Relaxed surfaces of ZrB2 (P6/mmm)

Miller indices refer to the conventional cell with roughly a = 3.2 Å, c = 3.5 Å. A slab's termination, or an adsorbate's site, needn't be the most stable one. Unless it was free, the lattice is the bulk crystal's, which may come from another functional.

A (10-11) slab (8 B and 4 Zr atoms), relaxed in r2SCAN:
12
Lattice="3.1676 0 0 1.5838 4.487 0 0 0 22.2361" pbc="T T F"
B 1.584 0.979 7.642
Zr 3.168 2.84 7.846
B 3.168 0.366 8.156
B 1.584 3.676 9.645
Zr 1.584 1.148 10.064
B 3.168 3.098 10.353
B 3.168 1.978 11.884
Zr 1.584 3.928 12.172
B 1.584 1.4 12.591
B 1.584 0.223 14.08
Zr 3.168 2.236 14.39
B 1.584 4.096 14.594

A (10-11) slab with OH added as an adsorbate (24 B, 1 H, 1 O and 12 Zr atoms), relaxed in r2SCAN with the first 18 atoms held:
38
Lattice="4.7513 4.487 0 -4.7513 4.487 0 0 0 22.2361" pbc="T T F"
B -3.168 5.466 6.392
B 0 5.466 6.392
B 3.168 5.466 6.392
Zr 0 2.84 6.596
Zr -1.584 7.327 6.596
Zr 1.584 7.327 6.596
B 0 0.366 6.906
B -1.584 4.853 6.906
B 1.584 4.853 6.906
B -1.584 3.676 8.395
B 1.584 3.676 8.395
B 0 8.163 8.395
Zr -3.168 5.635 8.814
Zr 0 5.635 8.814
Zr 3.168 5.635 8.814
B -3.168 3.098 9.103
B 0 3.098 9.103
B 3.168 3.098 9.103
B -0.004 1.977 10.629
B -1.58 6.464 10.629
B 1.584 6.468 10.62
Zr -1.587 3.933 10.918
Zr 1.584 3.919 10.947
Zr 0.004 8.42 10.918
B -3.168 5.889 11.339
B 0.011 5.89 11.328
B 3.157 5.89 11.328
B -3.168 4.723 12.827
B -0.017 4.77 12.818
B 3.185 4.77 12.818
Zr -0.019 2.223 13.105
Zr -1.565 6.71 13.105
Zr 1.584 6.76 13.112
B -1.574 4.133 13.364
B 1.584 4.259 13.394
B -0.009 8.62 13.364
O 1.583 3.195 14.505
H 1.582 3.536 15.405

A (10-11) slab with OH added as an adsorbate (24 B, 1 H, 1 O and 12 Zr atoms), relaxed in r2SCAN with the first 18 atoms held:
38
Lattice="4.7513 4.487 0 -4.7513 4.487 0 0 0 22.2361" pbc="T T F"
B -3.168 5.466 6.392
B 0 5.466 6.392
B 3.168 5.466 6.392
Zr 0 2.84 6.596
Zr -1.584 7.327 6.596
Zr 1.584 7.327 6.596
B 0 0.366 6.906
B -1.584 4.853 6.906
B 1.584 4.853 6.906
B -1.584 3.676 8.395
B 1.584 3.676 8.395
B 0 8.163 8.395
Zr -3.168 5.635 8.814
Zr 0 5.635 8.814
Zr 3.168 5.635 8.814
B -3.168 3.098 9.103
B 0 3.098 9.103
B 3.168 3.098 9.103
B 0.002 1.983 10.642
B -1.586 6.469 10.642
B 1.584 6.465 10.627
Zr -1.573 3.924 10.912
Zr 1.584 3.928 10.908
Zr -0.01 8.411 10.912
B -3.167 5.884 11.349
B -0.013 5.902 11.333
B 3.181 5.902 11.332
B -3.168 4.636 12.714
B -0.013 4.748 12.803
B 3.179 4.747 12.804
Zr 1.584 6.738 13.127
B 1.584 4.275 13.226
Zr 0.048 2.252 13.267
B -1.591 4.084 13.312
Zr -1.631 6.738 13.267
B 0.005 8.572 13.312
O 1.583 1.993 14.827
H -3.169 5.583 15.186
